Relaxed structures: P-43m Cu3NbS4(100) on P4mm BaTiO3(100)

2 cells of Cu3NbS4(100) on 4 of BaTiO3(100), with [011] along [010]; the film is strained by +4.8% and +3.2% in the plane and −1.1% along its normal. The learned potential PET-MAD placed the film on the substrate, for up to three pairs of terminations. DFT then relaxed up to 6 Å on each side of the interface, with the rest of the substrate held and the rest of the film rigid, and the same atoms of each slab alone.

The interface (20 Ba, 24 Cu, 8 Nb, 60 O, 32 S and 20 Ti atoms), relaxed in r2SCAN+rVV10:
164
Lattice="7.9523 0 0 0 8.0758 0 0 0 56" pbc="T T F"
O 0.096 1.929 7.618
O 4.073 1.929 7.618
O 2.035 3.887 7.64
O 6.011 3.887 7.64
O 0.096 5.967 7.618
O 4.073 5.967 7.618
O 2.035 7.925 7.64
O 6.011 7.925 7.64
Ti 1.912 2.096 7.75
Ti 5.888 2.096 7.75
Ti 1.912 6.134 7.75
Ti 5.888 6.134 7.75
Ba 3.957 0.009 9.551
Ba 7.934 0.009 9.551
O 2.011 1.966 9.63
O 5.987 1.966 9.63
Ba 3.957 4.047 9.551
Ba 7.934 4.047 9.551
O 2.011 6.004 9.63
O 5.987 6.004 9.63
O 0.048 1.962 11.618
O 4.024 1.962 11.618
Ti 1.919 2.101 11.636
Ti 5.895 2.101 11.636
O 2.007 3.935 11.62
O 5.984 3.935 11.62
O 0.048 6 11.618
O 4.024 6 11.618
Ti 1.919 6.139 11.636
Ti 5.895 6.139 11.636
O 2.007 7.973 11.62
O 5.984 7.973 11.62
Ba 0 0.013 13.604
Ba 3.976 0.013 13.604
O 1.988 1.974 13.604
O 5.964 1.974 13.604
Ba 0 4.051 13.604
Ba 3.976 4.051 13.604
O 1.988 6.012 13.604
O 5.964 6.012 13.604
O 0 1.974 15.592
O 3.976 1.974 15.592
Ti 1.988 2.087 15.592
Ti 5.964 2.087 15.592
O 1.988 3.953 15.592
O 5.964 3.953 15.592
O 0 6.012 15.592
O 3.976 6.012 15.592
Ti 1.988 6.125 15.592
Ti 5.964 6.125 15.592
O 1.988 7.991 15.592
O 5.964 7.991 15.592
Ba 0 0.013 17.58
Ba 3.976 0.013 17.58
O 1.988 1.974 17.58
O 5.964 1.974 17.58
Ba 0 4.051 17.58
Ba 3.976 4.051 17.58
O 1.988 6.012 17.58
O 5.964 6.012 17.58
O 0 1.974 19.568
O 3.976 1.974 19.568
Ti 1.988 2.087 19.568
Ti 5.964 2.087 19.568
O 1.988 3.953 19.568
O 5.964 3.953 19.568
O 0 6.012 19.568
O 3.976 6.012 19.568
Ti 1.988 6.125 19.568
Ti 5.964 6.125 19.568
O 1.988 7.991 19.568
O 5.964 7.991 19.568
O 5.963 1.972 21.529
Ba 3.99 4.059 21.54
Ba 7.94 4.059 21.54
O 1.988 6.007 21.529
O 5.964 6.011 21.528
Ba 3.989 8.074 21.539
Ba 7.941 8.074 21.539
O 1.987 1.979 21.587
Ti 1.993 2.068 23.506
O 0.011 1.978 23.583
O 3.957 1.978 23.583
Ti 5.971 2.06 23.61
O 1.987 3.945 23.591
O 5.963 3.974 23.567
O 3.974 6.023 23.551
O 7.95 6.023 23.551
Ti 1.99 6.12 23.6
Ti 5.967 6.101 23.577
O 1.987 8.024 23.594
O 5.963 8.012 23.562
O 1.987 5.998 25.449
O 5.963 6.014 25.446
O 5.962 1.965 25.462
Ba 4.007 4.089 25.488
Ba 7.922 4.089 25.489
Ba 4.013 8.045 25.493
Ba 7.916 8.045 25.494
O 1.986 1.965 25.571
Cu 1.987 2.026 27.38
S 0.092 2.055 28.622
S 3.878 2.055 28.625
S 0.029 6.097 28.629
S 3.939 6.097 28.63
Nb 5.96 6.097 29.755
Cu 0.043 4.144 29.93
Cu 3.925 4.144 29.932
Cu 0.044 8.049 29.932
Cu 3.924 8.049 29.933
Nb 1.984 2.06 29.962
S 5.96 4.22 31.131
S 5.96 7.973 31.133
S 1.984 0.138 31.253
S 1.983 3.983 31.251
Cu 5.96 6.096 32.519
Cu 1.983 2.062 32.614
S 0.081 2.054 33.961
S 3.887 2.064 33.96
S 4.057 6.092 33.961
S 7.863 6.102 33.96
Cu 3.976 0.038 35.257
Cu 7.945 0.037 35.269
Nb 1.983 2.055 35.267
Cu -0.001 4.076 35.257
Cu 3.968 4.075 35.269
Nb 5.96 6.093 35.267
S 1.987 0.147 36.571
S 1.976 3.963 36.573
S 5.963 4.185 36.571
S 5.952 8.001 36.573
Cu 1.981 2.055 37.959
Cu 5.957 6.093 37.959
S 0.081 2.054 39.349
S 3.887 2.064 39.348
S 4.057 6.092 39.349
S 7.863 6.102 39.348
Cu 3.976 0.038 40.645
Cu -0.001 4.076 40.645
Cu 7.945 0.037 40.657
Nb 1.983 2.055 40.655
Cu 3.968 4.075 40.657
Nb 5.96 6.093 40.655
S 1.987 0.147 41.958
S 1.976 3.963 41.961
S 5.963 4.185 41.958
S 5.952 8.001 41.961
Cu 5.949 6.092 43.313
Cu 1.976 2.056 43.392
S 4.052 6.095 44.682
S 7.854 6.094 44.679
S 0.098 2.058 44.787
S 3.859 2.056 44.786
Cu 0.049 4.126 45.988
Cu 3.916 4.119 45.992
Nb 5.955 6.095 45.975
Cu 0.048 8.065 45.992
Cu 3.913 8.069 45.989
Nb 1.979 2.057 46.159
S 1.977 0.048 47.28
S 1.978 4.066 47.277
S 5.957 4.177 47.317
S 5.952 8.02 47.309
Cu 5.944 6.101 48.483

The strained slab of P-43m Cu3NbS4(100) alone (24 Cu, 8 Nb and 32 S atoms), relaxed in r2SCAN+rVV10:
64
Lattice="7.9523 0 0 0 8.0758 0 0 0 34.56" pbc="T T F"
Cu 1.98 2.047 6.753
S 0.07 2.049 7.916
S 3.89 2.049 7.915
S 0.013 6.088 7.965
S 3.946 6.088 7.966
Nb 5.956 6.088 9.089
Cu 0.042 4.135 9.245
Cu 3.916 4.137 9.249
Cu 0.043 8.04 9.248
Cu 3.917 8.04 9.248
Nb 1.98 2.05 9.273
S 5.956 4.2 10.462
S 5.956 7.976 10.462
S 1.98 0.137 10.565
S 1.978 3.964 10.563
Cu 5.955 6.089 11.844
Cu 1.979 2.052 11.921
S 0.076 2.047 13.281
S 3.882 2.057 13.28
S 4.052 6.085 13.281
S 7.858 6.094 13.28
Cu 3.971 0.031 14.577
Cu 7.94 0.03 14.589
Nb 1.979 2.047 14.587
Cu 3.964 4.068 14.589
Cu 7.947 4.069 14.577
Nb 5.955 6.085 14.587
S 1.982 0.14 15.89
S 1.971 3.956 15.893
S 5.958 4.178 15.89
S 5.947 7.994 15.893
Cu 1.976 2.048 17.279
Cu 5.952 6.086 17.279
S 0.076 2.047 18.669
S 3.882 2.057 18.668
S 4.052 6.085 18.669
S 7.858 6.094 18.668
Cu 3.971 0.031 19.965
Cu 7.94 0.03 19.976
Nb 1.979 2.047 19.974
Cu 3.964 4.068 19.976
Cu 7.947 4.069 19.965
Nb 5.955 6.085 19.974
S 1.982 0.14 21.278
S 1.971 3.956 21.281
S 5.958 4.178 21.278
S 5.947 7.994 21.281
Cu 5.945 6.085 22.633
Cu 1.972 2.049 22.712
S 4.048 6.087 24.001
S 7.849 6.087 23.999
S 3.854 2.049 24.105
S 0.094 2.051 24.107
Cu 0.044 4.119 25.308
Cu 3.911 4.112 25.312
Nb 5.95 6.088 25.294
Cu 0.043 8.057 25.312
Cu 3.908 8.062 25.308
Nb 1.974 2.05 25.479
S 1.973 0.041 26.599
S 1.973 4.059 26.597
S 5.952 4.17 26.636
S 5.947 8.013 26.629
Cu 5.939 6.093 27.802

The interface (20 Ba, 24 Cu, 8 Nb, 60 O, 32 S and 20 Ti atoms), relaxed in r2SCAN+rVV10:
164
Lattice="7.9523 0 0 0 8.0758 0 0 0 53.76" pbc="T T F"
O 1.981 1.968 6.813
O 5.957 1.968 6.813
O 1.981 6.006 6.813
O 5.957 6.006 6.813
Ba 0.01 0.02 6.859
Ba 3.986 0.02 6.859
Ba 0.01 4.058 6.859
Ba 3.986 4.058 6.859
O 3.968 1.98 8.724
O 7.944 1.98 8.724
Ti 2.004 2.074 8.706
Ti 5.98 2.074 8.706
O 1.986 3.969 8.716
O 5.962 3.969 8.716
O 3.968 6.018 8.724
O 7.944 6.018 8.724
Ti 2.004 6.112 8.706
Ti 5.98 6.112 8.706
O 1.986 8.007 8.716
O 5.962 8.007 8.716
Ba 0.004 0.014 10.764
Ba 3.98 0.014 10.764
O 1.986 1.972 10.754
O 5.962 1.972 10.754
Ba 0.004 4.052 10.764
Ba 3.98 4.052 10.764
O 1.986 6.01 10.754
O 5.962 6.01 10.754
O 0 1.974 12.724
O 3.976 1.974 12.724
Ti 1.988 2.087 12.724
Ti 5.964 2.087 12.724
O 1.988 3.953 12.724
O 5.964 3.953 12.724
O 0 6.012 12.724
O 3.976 6.012 12.724
Ti 1.988 6.125 12.724
Ti 5.964 6.125 12.724
O 1.988 7.991 12.724
O 5.964 7.991 12.724
Ba 0 0.013 14.712
Ba 3.976 0.013 14.712
O 1.988 1.974 14.712
O 5.964 1.974 14.712
Ba 0 4.051 14.712
Ba 3.976 4.051 14.712
O 1.988 6.012 14.712
O 5.964 6.012 14.712
O 0 1.974 16.7
O 3.976 1.974 16.7
Ti 1.988 2.087 16.7
Ti 5.964 2.087 16.7
O 1.988 3.953 16.7
O 5.964 3.953 16.7
O 0 6.012 16.7
O 3.976 6.012 16.7
Ti 1.988 6.125 16.7
Ti 5.964 6.125 16.7
O 1.988 7.991 16.7
O 5.964 7.991 16.7
Ba 0 0.013 18.688
Ba 3.976 0.013 18.688
O 1.988 1.974 18.688
O 5.964 1.974 18.688
Ba 0 4.051 18.688
Ba 3.976 4.051 18.688
O 1.988 6.012 18.688
O 5.964 6.012 18.688
O 0.031 1.972 20.671
O 4.002 1.97 20.68
Ti 1.948 2.103 20.656
Ti 5.923 2.094 20.67
O 2.001 3.941 20.671
O 5.976 3.938 20.673
O 0.027 6.009 20.672
O 4 6.011 20.668
Ti 1.95 6.139 20.662
Ti 5.924 6.141 20.672
O 2 7.981 20.677
O 5.973 7.984 20.671
Ba 0.003 0.008 22.692
Ba 3.983 0.008 22.735
O 1.97 1.979 22.672
O 5.971 1.958 22.668
Ba 4.011 4.064 22.689
Ba 7.946 4.054 22.716
O 1.979 6.002 22.657
O 5.95 6.009 22.656
O 3.919 1.978 24.607
Ti 6.009 2.118 24.598
Ti 2.115 2.167 24.553
O 5.961 3.893 24.62
O 1.958 3.957 24.607
O 3.888 5.989 24.624
O 7.87 6.019 24.635
Ti 2.094 6.069 24.569
Ti 6.061 6.156 24.602
O 7.884 1.869 24.713
O 1.919 7.936 24.665
O 5.942 7.944 24.652
Cu 0.599 0.41 26.035
S 5.644 1.872 27.243
S 1.667 5.888 27.214
S 5.86 5.896 27.246
S 1.895 1.871 27.279
Nb 3.761 5.899 28.242
Nb 7.713 1.864 28.288
Cu 5.749 3.885 28.436
Cu 1.714 7.886 28.404
Cu 5.745 7.915 28.413
Cu 1.74 3.93 28.478
S 3.75 4.042 29.648
S 3.734 7.765 29.626
S 7.706 0.006 29.683
S 7.726 3.763 29.671
Cu 7.718 1.894 30.997
Cu 3.739 5.914 30.979
S 1.668 1.887 32.391
S 5.814 1.878 32.392
S 1.838 5.915 32.392
S 5.644 5.925 32.391
Nb 7.717 1.878 33.698
Cu 1.75 3.899 33.7
Cu 5.733 3.9 33.688
Nb 3.741 5.916 33.698
Cu 1.757 7.938 33.688
Cu 5.726 7.937 33.7
S 7.709 3.787 35.004
S 3.744 4.008 35.002
S 3.733 7.824 35.004
S 7.72 8.046 35.002
Cu 7.714 1.879 36.391
Cu 3.738 5.917 36.391
S 1.668 1.887 37.779
S 5.814 1.878 37.78
S 1.838 5.915 37.78
S 5.644 5.925 37.779
Nb 7.717 1.878 39.086
Cu 1.75 3.899 39.088
Cu 5.733 3.9 39.076
Nb 3.741 5.916 39.086
Cu 1.757 7.938 39.076
Cu 5.726 7.937 39.088
S 7.709 3.787 40.392
S 3.744 4.008 40.389
S 3.733 7.824 40.392
S 7.72 8.046 40.389
Cu 3.731 5.916 41.744
Cu 7.71 1.88 41.823
S 1.833 5.918 43.113
S 5.635 5.918 43.11
S 1.64 1.88 43.217
S 5.832 1.882 43.218
Cu 1.697 3.942 44.423
Cu 5.782 3.95 44.419
Nb 3.736 5.919 44.406
Cu 1.694 7.893 44.42
Cu 5.782 7.888 44.423
Nb 7.712 1.881 44.59
S 7.711 3.889 45.708
S 3.738 4 45.748
S 3.733 7.843 45.74
S 7.711 7.948 45.711
Cu 3.725 5.924 46.914
